Relaxed point defects in AlSiNC (Pmc21)

Each is one defect in a periodic cell, named by the atoms that it adds and removes. Nearby atoms may have rearranged, and its site needn't be the most stable one. Unless it was free, the lattice is the bulk crystal's, which may come from another functional.

One N vacancy (Al24C24N23Si24, charge -3), loosely relaxed in r2SCAN:
95
Lattice="0 0 -10.0605 9.26 0 -5.0302 0 -10.7009 0" pbc="T T T"
C 7.722 -6.274 -13.227
C 6.178 -3.624 -13.241
N 6.212 -8.846 -13.118
N 7.72 -0.846 -13.134
Si 6.179 -7.126 -12.582
Si 7.724 -4.476 -12.616
Al 4.66 -9.775 -12.5
Al 7.773 -9.775 -12.486
Al 6.185 -1.777 -12.545
N 1.544 -9.834 -10.728
C 6.158 -7.062 -10.722
C 3.082 -7.033 -10.72
C 1.542 -4.402 -10.725
C 4.637 -4.411 -10.722
C 7.728 -4.437 -10.72
N 4.611 -9.853 -10.61
N 7.588 -9.836 -10.615
N 3.114 -1.853 -10.641
N 6.196 -1.846 -10.608
Al 3.054 -8.911 -10.091
Si 7.731 -6.257 -10.106
Si 1.543 -6.201 -10.097
Si 4.624 -6.209 -10.096
Si 3.091 -3.56 -10.075
Si 6.187 -3.572 -10.074
Al 1.542 -0.899 -10.111
Al 6.125 -8.9 -10.013
Al 4.639 -0.914 -9.998
Al 7.783 -0.884 -10.005
N 0.007 -8.838 -8.175
N 3.078 -8.835 -8.18
C 1.542 -6.272 -8.203
C 4.623 -6.275 -8.197
C 7.703 -6.269 -8.207
C -0.001 -3.624 -8.213
C 3.086 -3.623 -8.214
C 6.167 -3.623 -8.21
C 9.254 -3.645 -8.221
N 1.539 -0.901 -8.249
N 6.136 -8.845 -8.089
N 7.701 -0.851 -8.094
N 4.624 -0.847 -8.105
N 9.169 -8.803 -8.026
Si 0.01 -7.158 -7.569
Si 3.075 -7.158 -7.57
Si 6.168 -7.126 -7.552
Si 1.543 -4.479 -7.586
Si 4.621 -4.477 -7.585
Si 7.711 -4.476 -7.596
Al 4.571 -9.776 -7.454
Al 7.686 -9.776 -7.47
Si 9.241 -7.117 -7.546
Al 0.033 -1.755 -7.514
Al 3.051 -1.752 -7.51
Al 6.157 -1.777 -7.512
Al 1.549 -9.87 -7.413
C 0.005 -7.158 -5.696
C 3.075 -7.168 -5.696
C 6.191 -7.062 -5.692
C 1.543 -4.464 -5.692
C 4.619 -4.447 -5.69
C 7.71 -4.41 -5.692
N 7.742 -9.854 -5.582
N 4.775 -9.829 -5.587
N 0.025 -1.857 -5.599
N 3.066 -1.875 -5.6
N 9.229 -1.853 -5.61
N 6.146 -1.846 -5.576
Si 1.542 -6.288 -5.076
Si 4.615 -6.265 -5.076
Si 7.722 -6.207 -5.066
Si 0.021 -3.563 -5.055
Si 3.069 -3.572 -5.055
Al 0.037 -9.102 -4.979
Al 3.057 -9.122 -4.979
Al 6.233 -8.897 -4.983
Si 6.157 -3.573 -5.044
Si 9.255 -3.559 -5.044
Al 4.55 -0.873 -4.976
Al 7.703 -0.915 -4.968
Al 1.563 -0.5 -5.041
C 1.543 -6.29 -3.174
C 4.642 -6.271 -3.177
C 3.092 -3.646 -3.191
N 4.641 -0.849 -3.063
N 3.175 -8.804 -2.99
N 1.538 -0.917 -3.026
Al 1.544 -9.778 -2.673
Si 1.543 -4.481 -2.569
Si 4.635 -4.477 -2.566
Si 3.105 -7.117 -2.515
Al 0 -1.793 -2.516
Al 3.08 -1.792 -2.519
C 0.004 -7.035 -0.66
Al 0.036 -8.912 -0.028

One N vacancy (Al24C24N23Si24, charge +1), loosely relaxed in r2SCAN:
95
Lattice="0 0 -10.0605 9.26 0 -5.0302 0 -10.7009 0" pbc="T T T"
C 7.705 -6.287 -13.255
C 6.174 -3.636 -13.253
N 6.188 -8.852 -13.137
N 7.722 -0.855 -13.136
Si 6.164 -7.121 -12.59
Si 7.716 -4.466 -12.622
Al 4.631 -9.789 -12.517
Al 7.697 -9.801 -12.507
Al 6.167 -1.797 -12.549
C 3.085 -7.071 -10.737
C 6.17 -7.071 -10.735
C 1.542 -4.421 -10.731
C 4.63 -4.421 -10.73
C 7.717 -4.422 -10.73
N 1.546 -9.852 -10.612
N 4.631 -9.851 -10.619
N 7.723 -9.845 -10.622
N 3.086 -1.847 -10.619
N 6.175 -1.847 -10.619
Si 1.55 -6.215 -10.122
Si 4.627 -6.219 -10.113
Si 7.701 -6.217 -10.109
Si 3.087 -3.581 -10.084
Si 6.171 -3.58 -10.079
Al 3.092 -8.905 -10.041
Al 6.167 -8.906 -10.038
Al 1.542 -0.931 -10.004
Al 4.629 -0.923 -10.002
Al 7.718 -0.927 -10.001
C 1.553 -6.287 -8.223
C 4.629 -6.283 -8.217
C 7.718 -6.284 -8.214
C -0.001 -3.634 -8.221
C 3.085 -3.636 -8.223
C 6.172 -3.632 -8.221
N 3.07 -8.852 -8.106
N 6.168 -8.857 -8.105
N 1.536 -0.855 -8.106
N 4.625 -0.855 -8.104
N 7.715 -0.851 -8.104
Si 3.095 -7.121 -7.56
Si 6.172 -7.122 -7.566
Si 1.543 -4.465 -7.59
Si 4.632 -4.481 -7.596
Si 7.715 -4.477 -7.599
Al 1.56 -9.801 -7.477
Al 4.627 -9.789 -7.487
Al 7.709 -9.786 -7.496
Si -0.001 -7.018 -7.534
Al -0.001 -1.799 -7.517
Al 3.09 -1.797 -7.519
Al 6.17 -1.795 -7.523
C -0.001 -7.07 -5.699
C 3.088 -7.071 -5.705
C 6.173 -7.071 -5.707
C 1.542 -4.423 -5.698
C 4.63 -4.421 -5.7
C 7.717 -4.421 -5.702
N 4.628 -9.851 -5.589
N 7.713 -9.853 -5.582
N 1.536 -9.846 -5.593
N 0 -1.85 -5.588
N 3.085 -1.847 -5.589
N 6.174 -1.847 -5.589
Si 1.557 -6.218 -5.077
Si 4.631 -6.22 -5.083
Si 7.709 -6.216 -5.093
Si 6.173 -3.581 -5.054
Al 0 -8.911 -5.002
Al 3.092 -8.907 -5.008
Al 6.166 -8.905 -5.011
Si -0.001 -3.582 -5.045
Si 3.089 -3.581 -5.048
Al 1.542 -0.927 -4.972
Al 4.63 -0.923 -4.972
Al 7.717 -0.931 -4.974
C 1.541 -6.284 -3.183
C 4.629 -6.283 -3.187
C -0.001 -3.632 -3.188
C 3.087 -3.633 -3.191
N -0.001 -8.857 -3.069
N 3.09 -8.857 -3.074
N 1.544 -0.851 -3.074
N 4.633 -0.854 -3.074
Si 1.543 -4.477 -2.568
Si 4.628 -4.481 -2.566
Al 1.549 -9.786 -2.466
Si -0.001 -7.122 -2.541
Si 3.088 -7.123 -2.535
Al 0 -1.794 -2.494
Al 3.088 -1.795 -2.493
C 0 -7.064 -0.668
N -0.001 -1.849 -0.559
Al 0 -8.914 -0.071
Si -0.001 -3.582 -0.022

One N vacancy (Al24C24N23Si24, charge -1), loosely relaxed in r2SCAN:
95
Lattice="0 0 -10.0605 9.26 0 -5.0302 0 -10.7009 0" pbc="T T T"
N 6.226 -8.843 -13.158
C 7.705 -6.254 -13.218
C 6.165 -3.619 -13.242
C 9.255 -3.632 -13.241
N 7.707 -0.853 -13.121
Al 7.885 -9.69 -12.603
Si 6.189 -7.116 -12.588
Si 7.711 -4.47 -12.613
Al 4.666 -9.774 -12.539
Al 6.173 -1.778 -12.549
Si 9.209 -7.145 -12.424
N 1.618 -9.901 -10.72
N 7.739 -9.832 -10.653
C 3.089 -7.077 -10.726
C 6.181 -7.056 -10.725
C 1.536 -4.441 -10.709
C 4.629 -4.424 -10.72
C 7.706 -4.396 -10.713
N 4.65 -9.847 -10.637
C 9.257 -6.955 -10.584
N 3.088 -1.862 -10.624
N 6.167 -1.84 -10.618
N 9.259 -1.846 -10.629
Al 3.091 -8.92 -10.066
Al 6.192 -8.903 -10.067
Al 9.258 -8.854 -10.092
Si 1.528 -6.258 -10.077
Si 4.629 -6.228 -10.102
Si 7.704 -6.179 -10.055
Si 3.083 -3.592 -10.071
Si 6.167 -3.568 -10.07
Si 9.259 -3.571 -10.071
Al 0.031 -9.076 -10.041
Al 1.546 -0.925 -9.998
Al 4.627 -0.916 -10.013
Al 7.722 -0.901 -10.039
C 1.515 -6.3 -8.181
C 4.618 -6.288 -8.204
C 7.702 -6.277 -8.166
C 3.085 -3.649 -8.213
C 6.169 -3.631 -8.208
C 9.258 -3.636 -8.208
N 3.037 -8.856 -8.129
N 6.157 -8.853 -8.126
N 1.57 -0.902 -8.101
N 4.632 -0.856 -8.115
N 7.719 -0.859 -8.137
Al 1.396 -9.759 -7.624
Si 3.059 -7.128 -7.56
Si 6.16 -7.126 -7.552
Si 1.53 -4.491 -7.583
Si 4.626 -4.487 -7.588
Si 7.713 -4.48 -7.572
Al 4.598 -9.784 -7.507
Al 7.71 -9.787 -7.533
Si 9.258 -7.144 -7.542
Al -0.001 -1.791 -7.533
Al 3.099 -1.808 -7.522
Al 6.181 -1.787 -7.528
N 7.674 -9.881 -5.66
N 1.515 -9.83 -5.657
C 3.073 -7.056 -5.698
C 6.166 -7.074 -5.694
C 9.257 -7.145 -5.658
C 1.55 -4.398 -5.685
C 4.63 -4.422 -5.689
C 7.72 -4.436 -5.68
N 4.618 -9.847 -5.607
N 6.18 -1.852 -5.59
N 3.098 -1.842 -5.59
Al 3.067 -8.904 -5.05
Si 4.625 -6.226 -5.072
Al 6.177 -8.916 -5.03
Si 1.549 -6.18 -5.028
Si 7.724 -6.25 -5.049
Si 3.09 -3.569 -5.04
Si 6.175 -3.583 -5.039
Si 9.259 -3.585 -5.038
Al 1.538 -0.9 -5.022
Al 4.636 -0.914 -4.98
Al 7.724 -0.914 -4.958
C 4.631 -6.28 -3.173
C 3.085 -3.63 -3.178
N 0.003 -8.858 -3.097
N 3.108 -8.848 -3.107
C 1.551 -6.277 -3.138
N 1.543 -0.86 -3.124
N 4.629 -0.846 -3.083
Si 4.631 -4.478 -2.558
Al 1.561 -9.79 -2.52
Si 3.093 -7.124 -2.525
Si 1.543 -4.481 -2.543
Al 0.002 -1.787 -2.509
Al 3.082 -1.785 -2.502
N 0.002 -1.853 -0.567

One N vacancy (Al24C24N23Si24, charge -2, atomic moments summing to 0.4 μB), loosely relaxed in r2SCAN:
95
Lattice="0 0 -10.0605 9.26 0 -5.0302 0 -10.7009 0" pbc="T T T"
C 7.721 -6.278 -13.23
C 6.179 -3.625 -13.245
N 6.199 -8.85 -13.123
N 7.722 -0.847 -13.132
Si 6.177 -7.125 -12.585
Si 7.724 -4.479 -12.622
Al 4.659 -9.78 -12.497
Al 7.758 -9.773 -12.5
Al 6.185 -1.783 -12.548
N 1.543 -9.839 -10.705
C 6.167 -7.067 -10.724
C 3.085 -7.041 -10.718
C 1.543 -4.408 -10.727
C 4.637 -4.416 -10.726
C 7.729 -4.431 -10.725
N 4.636 -9.854 -10.608
N 7.675 -9.837 -10.612
N 3.112 -1.853 -10.641
N 6.192 -1.846 -10.611
Al 3.068 -8.913 -10.084
Si 1.544 -6.207 -10.096
Si 4.629 -6.214 -10.096
Si 7.73 -6.249 -10.105
Si 3.091 -3.567 -10.079
Si 6.184 -3.577 -10.076
Al 1.543 -0.909 -10.101
Al 6.164 -8.907 -10.021
Al 4.638 -0.918 -9.998
Al 7.758 -0.898 -10.003
N 0 -8.846 -8.166
N 3.081 -8.847 -8.164
C 1.543 -6.278 -8.202
C 4.625 -6.28 -8.198
C 7.708 -6.273 -8.207
C 0 -3.628 -8.218
C 3.086 -3.628 -8.218
C 6.167 -3.625 -8.214
C 9.255 -3.64 -8.223
N 1.542 -0.903 -8.239
N 6.148 -8.85 -8.092
N 7.703 -0.852 -8.099
N 4.623 -0.848 -8.103
N 9.182 -8.814 -8.022
Si 0.009 -7.153 -7.567
Si 3.077 -7.154 -7.567
Si 6.169 -7.125 -7.554
Si 1.543 -4.481 -7.591
Si 4.622 -4.479 -7.59
Si 7.712 -4.477 -7.599
Al 1.539 -9.859 -7.471
Al 4.587 -9.774 -7.47
Al 7.689 -9.781 -7.469
Si 9.244 -7.115 -7.542
Al 0.028 -1.769 -7.523
Al 3.058 -1.769 -7.524
Al 6.16 -1.783 -7.517
Al 9.259 -1.795 -7.544
C 0.012 -7.139 -5.696
C 3.075 -7.14 -5.695
C 6.18 -7.066 -5.694
C 1.544 -4.444 -5.696
C 4.617 -4.431 -5.694
C 7.71 -4.415 -5.696
N 7.712 -9.854 -5.581
N 4.674 -9.835 -5.584
N 9.234 -1.852 -5.611
N 0.022 -1.838 -5.596
N 3.064 -1.839 -5.597
N 6.154 -1.846 -5.581
Si 1.544 -6.265 -5.075
Si 4.617 -6.248 -5.075
Si 7.718 -6.213 -5.067
Si 0.019 -3.561 -5.053
Si 3.068 -3.561 -5.054
Al 0.085 -9.038 -4.951
Al 6.185 -8.906 -4.992
Si 6.163 -3.576 -5.046
Si 9.256 -3.566 -5.049
Al 4.585 -0.895 -4.973
Al 7.708 -0.918 -4.969
Al 1.547 -0.602 -5.025
Al 3.007 -9.04 -4.943
C 1.543 -6.288 -3.174
C 4.638 -6.272 -3.177
C 3.091 -3.64 -3.193
N 4.641 -0.85 -3.069
N 3.167 -8.813 -2.985
N 1.541 -0.904 -3.038
Al 1.545 -9.775 -2.62
Si 1.543 -4.479 -2.57
Si 4.635 -4.476 -2.569
Si 3.103 -7.114 -2.51
Al 3.085 -1.794 -2.514
C 0.002 -7.042 -0.659
Al 0.018 -8.913 -0.024

One N vacancy (Al24C24N23Si24, charge -4, atomic moments summing to 0.4 μB), loosely relaxed in r2SCAN:
95
Lattice="0 0 -10.0605 9.26 0 -5.0302 0 -10.7009 0" pbc="T T T"
N 9.257 -8.826 -13.221
C 7.718 -6.267 -13.231
C 6.177 -3.618 -13.237
N 6.214 -8.849 -13.12
N 7.719 -0.843 -13.131
Si 6.18 -7.128 -12.584
Si 7.724 -4.472 -12.613
Al 4.652 -9.772 -12.515
Al 7.789 -9.77 -12.479
Al 6.187 -1.77 -12.54
N 1.544 -9.832 -10.739
C 6.153 -7.063 -10.724
C 9.241 -7.122 -10.731
C 3.083 -7.03 -10.729
C 1.543 -4.401 -10.721
C 4.637 -4.407 -10.719
C 7.71 -4.439 -10.718
N 4.613 -9.85 -10.62
N 7.606 -9.819 -10.612
N 3.12 -1.853 -10.63
N 6.202 -1.834 -10.602
Al 3.053 -8.91 -10.094
Si 7.72 -6.251 -10.11
Si 1.544 -6.205 -10.098
Si 4.624 -6.209 -10.097
Si 3.092 -3.559 -10.067
Si 6.188 -3.561 -10.071
Al 1.543 -0.889 -10.105
Al 6.133 -8.901 -10.017
Al 4.644 -0.906 -9.996
Al 7.818 -0.865 -10.005
N 3.089 -8.823 -8.195
C 1.543 -6.271 -8.205
C 4.628 -6.269 -8.201
C 7.701 -6.272 -8.208
C 9.252 -3.658 -8.215
C 0.002 -3.616 -8.206
C 3.085 -3.617 -8.207
C 6.169 -3.617 -8.206
N 1.542 -0.881 -8.243
N 6.134 -8.848 -8.091
N 7.705 -0.855 -8.09
N 4.625 -0.843 -8.104
N 9.175 -8.81 -8.043
Si 0.007 -7.157 -7.563
Si 3.079 -7.156 -7.564
Si 6.168 -7.13 -7.554
Si 9.242 -7.13 -7.558
Si 1.544 -4.481 -7.579
Si 4.623 -4.474 -7.582
Si 7.709 -4.481 -7.592
Al 7.694 -9.773 -7.485
Al 6.156 -1.769 -7.507
Al 9.256 -1.807 -7.535
Al 0.042 -1.736 -7.497
Al 3.044 -1.736 -7.498
Al 4.556 -9.77 -7.449
Al 1.547 -9.844 -7.324
C 3.104 -7.124 -5.699
C 6.196 -7.062 -5.695
C 1.542 -4.476 -5.686
C 4.636 -4.443 -5.689
C 7.71 -4.405 -5.689
N 7.737 -9.851 -5.591
N 4.749 -9.813 -5.585
N 0.008 -1.914 -5.59
N 3.078 -1.922 -5.594
N 9.225 -1.854 -5.598
N 6.141 -1.832 -5.571
Si 1.543 -6.302 -5.083
Si 4.626 -6.253 -5.08
Si 7.723 -6.208 -5.068
Si 0.011 -3.594 -5.051
Si 3.075 -3.599 -5.052
Al 0.144 -9.104 -5.043
Al 2.947 -9.114 -5.045
Al 6.22 -8.899 -4.988
Si 6.157 -3.56 -5.041
Si 9.255 -3.558 -5.036
Al 4.515 -0.855 -4.977
Al 7.699 -0.907 -4.965
Al 1.553 -0.587 -5.026
C 1.543 -6.296 -3.177
C 4.645 -6.272 -3.179
C 3.093 -3.659 -3.185
N 4.638 -0.854 -3.061
N 3.169 -8.811 -3.006
N 1.54 -0.949 -2.99
Al 1.544 -9.792 -2.708
Si 1.542 -4.491 -2.566
Si 4.637 -4.482 -2.563
Si 3.104 -7.129 -2.527
Al 3.086 -1.806 -2.506
C 0.004 -7.031 -0.669
Al 0.036 -8.911 -0.032

One C vacancy (Al24C23N24Si24, charge +4), loosely relaxed in r2SCAN:
95
Lattice="0 0 -10.0605 9.26 0 -5.0302 0 -10.7009 0" pbc="T T T"
Al 9.259 -8.922 -15.087
C 7.701 -6.27 -13.263
C 9.258 -3.661 -13.263
C 6.175 -3.639 -13.248
N 6.165 -8.86 -13.133
N 9.25 -8.855 -13.132
N 7.71 -0.878 -13.146
Si 6.13 -7.152 -12.592
Si 7.695 -4.472 -12.606
Al 4.625 -9.801 -12.511
Al 7.666 -9.843 -12.511
Si 8.924 -7.305 -12.464
Al 6.16 -1.801 -12.549
Al 9.248 -1.752 -12.542
C 1.544 -4.383 -10.755
C 3.096 -7.071 -10.745
C 6.168 -7.072 -10.74
C 9.257 -7.07 -10.731
C 4.628 -4.422 -10.725
C 7.711 -4.414 -10.726
N 7.714 -9.852 -10.624
N 1.543 -9.839 -10.609
N 4.625 -9.844 -10.614
Si 1.544 -6.182 -10.616
N 6.172 -1.851 -10.62
N 3.084 -1.848 -10.614
N 9.257 -1.847 -10.621
Al 3.087 -8.921 -10.057
Si 4.639 -6.207 -10.134
Si 7.68 -6.187 -10.106
Si 3.098 -3.563 -10.109
Si 6.166 -3.564 -10.075
Si 9.225 -3.552 -10.062
Al 6.17 -8.92 -10.037
Al 1.543 -0.916 -10.007
Al 4.633 -0.922 -10.014
Al 7.706 -0.924 -9.993
C 4.642 -6.27 -8.231
C 7.719 -6.272 -8.221
C 3.088 -3.658 -8.235
C 6.169 -3.638 -8.219
C 9.251 -3.623 -8.218
N 3.095 -8.853 -8.102
N 6.179 -8.858 -8.102
N 1.542 -0.85 -8.103
N 4.636 -0.877 -8.116
N 7.717 -0.856 -8.101
Si 6.217 -7.149 -7.56
Si 9.245 -7.149 -7.616
Si 4.65 -4.471 -7.577
Si 7.712 -4.466 -7.594
Al 1.544 -9.796 -7.467
Al 4.68 -9.843 -7.481
Al 7.72 -9.801 -7.481
Si 1.544 -4.118 -7.47
Al 3.098 -1.751 -7.514
Al 6.186 -1.801 -7.519
Si 3.419 -7.302 -7.433
C 3.088 -7.068 -5.701
C 6.18 -7.071 -5.71
C 9.251 -7.071 -5.714
C 1.544 -4.404 -5.672
C 4.637 -4.414 -5.697
C 7.719 -4.421 -5.695
N 1.543 -9.852 -5.588
N 4.631 -9.85 -5.594
N 7.72 -9.844 -5.584
N 6.175 -1.851 -5.589
N 3.091 -1.845 -5.593
Si 1.541 -6.21 -5.105
Si 4.669 -6.187 -5.078
Si 7.71 -6.205 -5.103
Si 9.249 -3.566 -5.076
Al -0.001 -8.958 -4.993
Al 3.086 -8.957 -4.992
Al 6.175 -8.919 -5.008
Si 3.121 -3.551 -5.036
Si 6.181 -3.564 -5.045
Al 1.544 -0.927 -4.961
Al 4.641 -0.923 -4.965
Al 7.714 -0.922 -4.983
C 1.545 -6.278 -3.196
C 4.627 -6.273 -3.196
C 3.097 -3.622 -3.193
N 0 -8.86 -3.076
N 3.085 -8.858 -3.076
N 1.543 -0.854 -3.07
N 4.629 -0.856 -3.072
Si 3.105 -7.149 -2.583
Si 4.632 -4.469 -2.565
Si 1.546 -4.432 -2.626
Al 1.543 -9.797 -2.452
Al -0.001 -1.779 -2.487
Al 3.087 -1.779 -2.49
N 0.003 -1.851 -0.552

One C vacancy (Al24C23N24Si24, charge -4), loosely relaxed in r2SCAN:
95
Lattice="0 0 -10.0605 9.26 0 -5.0302 0 -10.7009 0" pbc="T T T"
C 6.167 -3.633 -13.255
C 9.257 -3.618 -13.258
N 9.233 -8.93 -13.155
C 7.712 -6.288 -13.246
N 6.16 -8.859 -13.14
N 7.696 -0.856 -13.126
Si 7.742 -4.5 -12.653
Si 6.194 -7.106 -12.601
Al 6.171 -1.804 -12.556
Al 4.622 -9.771 -12.52
Al 7.726 -9.764 -12.525
C 3.097 -7.079 -10.752
C 1.544 -4.392 -10.753
C 6.177 -7.069 -10.74
C 9.255 -7.071 -10.715
C 4.631 -4.419 -10.739
C 7.719 -4.418 -10.743
N 1.544 -9.851 -10.634
N 4.639 -9.856 -10.628
N 7.709 -9.853 -10.617
N 3.09 -1.829 -10.627
N 6.172 -1.847 -10.62
N 9.256 -1.838 -10.621
Si 4.618 -6.238 -10.098
Si 7.735 -6.236 -10.124
Si 0.014 -3.59 -10.065
Si 3.074 -3.589 -10.067
Si 6.176 -3.597 -10.084
Al 0.005 -8.885 -10.005
Al 3.084 -8.886 -10.006
Al 6.172 -8.898 -10.041
Al 1.544 -0.909 -9.993
Al 4.628 -0.917 -9.992
Al 7.718 -0.918 -10.009
Si 1.543 -6.244 -9.844
C 4.636 -6.287 -8.222
C 7.72 -6.28 -8.218
C 3.091 -3.617 -8.23
C 6.179 -3.632 -8.226
C 9.252 -3.628 -8.224
N 3.111 -8.93 -8.126
N 6.184 -8.858 -8.109
N 1.543 -0.854 -8.1
N 4.65 -0.857 -8.097
N 7.72 -0.851 -8.107
Si 1.544 -4.79 -7.674
Si 6.152 -7.105 -7.574
Si 0.293 -6.946 -7.632
Si 2.784 -6.942 -7.634
Si 4.604 -4.499 -7.624
Si 7.717 -4.49 -7.601
Al 4.619 -9.765 -7.496
Al 7.724 -9.77 -7.488
Al 1.543 -9.733 -7.515
Al 0.009 -1.813 -7.535
Al 3.077 -1.813 -7.536
Al 6.175 -1.804 -7.526
C 3.087 -7.071 -5.683
C 6.171 -7.068 -5.711
C 9.255 -7.076 -5.72
C 1.542 -4.398 -5.68
C 4.627 -4.419 -5.713
C 7.718 -4.419 -5.709
N 1.543 -9.851 -5.595
N 4.637 -9.854 -5.589
N 7.709 -9.854 -5.597
N 3.091 -1.837 -5.592
N 6.176 -1.847 -5.589
N 9.257 -1.829 -5.594
Si 1.541 -6.215 -5.092
Si 4.608 -6.238 -5.094
Si 7.732 -6.237 -5.068
Si 0.018 -3.591 -5.061
Si 3.068 -3.591 -5.063
Si 6.172 -3.597 -5.054
Al 0.002 -8.884 -5.031
Al 3.084 -8.884 -5.032
Al 6.173 -8.897 -5.011
Al 1.543 -0.914 -4.99
Al 4.629 -0.918 -4.98
Al 7.72 -0.916 -4.961
C 1.543 -6.277 -3.18
C 4.627 -6.279 -3.188
C 3.094 -3.628 -3.197
N 0.005 -8.864 -3.083
N 3.08 -8.866 -3.085
N 1.542 -0.855 -3.084
N 4.626 -0.853 -3.078
Si 1.544 -4.486 -2.551
Si 4.63 -4.489 -2.57
Al 1.543 -9.775 -2.46
Si 0.009 -7.11 -2.524
Si 3.082 -7.111 -2.525
Al 0.003 -1.802 -2.49
Al 3.082 -1.802 -2.492

One C vacancy (Al24C23N24Si24, charge +2), loosely relaxed in r2SCAN:
95
Lattice="0 0 -10.0605 9.26 0 -5.0302 0 -10.7009 0" pbc="T T T"
C 6.175 -3.636 -13.251
C 7.712 -6.279 -13.23
N 6.172 -8.854 -13.138
N 7.718 -0.85 -13.133
Si 6.162 -7.135 -12.607
Si 7.718 -4.468 -12.639
Al 6.174 -1.794 -12.558
Al 4.632 -9.795 -12.519
Al 7.702 -9.789 -12.523
C 3.087 -7.072 -10.733
C 6.172 -7.085 -10.745
C 1.544 -4.428 -10.726
C 4.634 -4.422 -10.727
C 7.736 -4.432 -10.739
N 1.542 -9.85 -10.62
N 4.633 -9.854 -10.622
N 7.725 -9.82 -10.623
N 3.087 -1.85 -10.621
N 6.185 -1.85 -10.622
Al 0.002 -8.923 -10.06
Si 1.543 -6.219 -10.127
Si 4.615 -6.211 -10.106
Si 7.596 -6.16 -10.074
Si 3.088 -3.575 -10.081
Si 6.165 -3.57 -10.074
Al 3.09 -8.919 -10.042
Al 6.16 -8.921 -10.03
Al 1.545 -0.925 -10.003
Al 4.631 -0.926 -10.004
Al 7.721 -0.918 -10.002
C 1.553 -6.28 -8.196
C 4.634 -6.282 -8.214
C 7.726 -6.288 -8.224
C 0.001 -3.633 -8.22
C 3.089 -3.636 -8.221
C 6.176 -3.633 -8.221
N 0.001 -8.851 -8.082
N 3.092 -8.855 -8.106
N 6.172 -8.857 -8.104
N 4.631 -0.859 -8.107
N 1.544 -0.849 -8.103
N 7.719 -0.847 -8.109
Si 0.002 -7.129 -7.709
Si 3.102 -7.135 -7.577
Si 6.165 -7.138 -7.566
Si 1.546 -4.466 -7.609
Si 4.632 -4.477 -7.594
Si 7.72 -4.462 -7.594
Al 1.561 -9.789 -7.493
Al 4.631 -9.796 -7.489
Al 7.712 -9.787 -7.489
Al 0.001 -1.789 -7.528
Al 3.089 -1.794 -7.529
Al 6.175 -1.79 -7.523
C 3.091 -7.087 -5.716
C 6.176 -7.073 -5.709
C 1.527 -4.432 -5.709
C 4.629 -4.421 -5.698
C 7.719 -4.428 -5.698
N 4.63 -9.854 -5.591
N 7.721 -9.851 -5.59
N 1.538 -9.82 -5.594
N 6.176 -1.85 -5.59
N 0.002 -1.847 -5.592
N 3.078 -1.85 -5.592
Si 4.645 -6.21 -5.076
Si 7.718 -6.22 -5.099
Si 6.176 -3.575 -5.051
Al 0.001 -8.944 -4.995
Al 3.103 -8.922 -4.999
Al 6.174 -8.919 -5.013
Si 1.669 -6.159 -5.043
Si 0.001 -3.564 -5.039
Si 3.099 -3.57 -5.044
Al 1.542 -0.917 -4.971
Al 4.633 -0.926 -4.973
Al 7.719 -0.925 -4.973
C 1.539 -6.286 -3.193
C 4.629 -6.281 -3.185
C 0.002 -3.628 -3.188
C 3.086 -3.634 -3.19
N 3.09 -8.857 -3.073
N 0.002 -8.837 -3.095
N 4.631 -0.858 -3.077
N 1.544 -0.848 -3.078
Si 1.543 -4.462 -2.563
Si 4.632 -4.477 -2.564
Al 1.552 -9.787 -2.458
Si 0.002 -7.126 -2.532
Si 3.099 -7.137 -2.535
Al 0.002 -1.783 -2.491
Al 3.088 -1.79 -2.493
C 0.001 -7.076 -0.678
N 0.002 -1.851 -0.559
Si 0.001 -3.576 -0.022
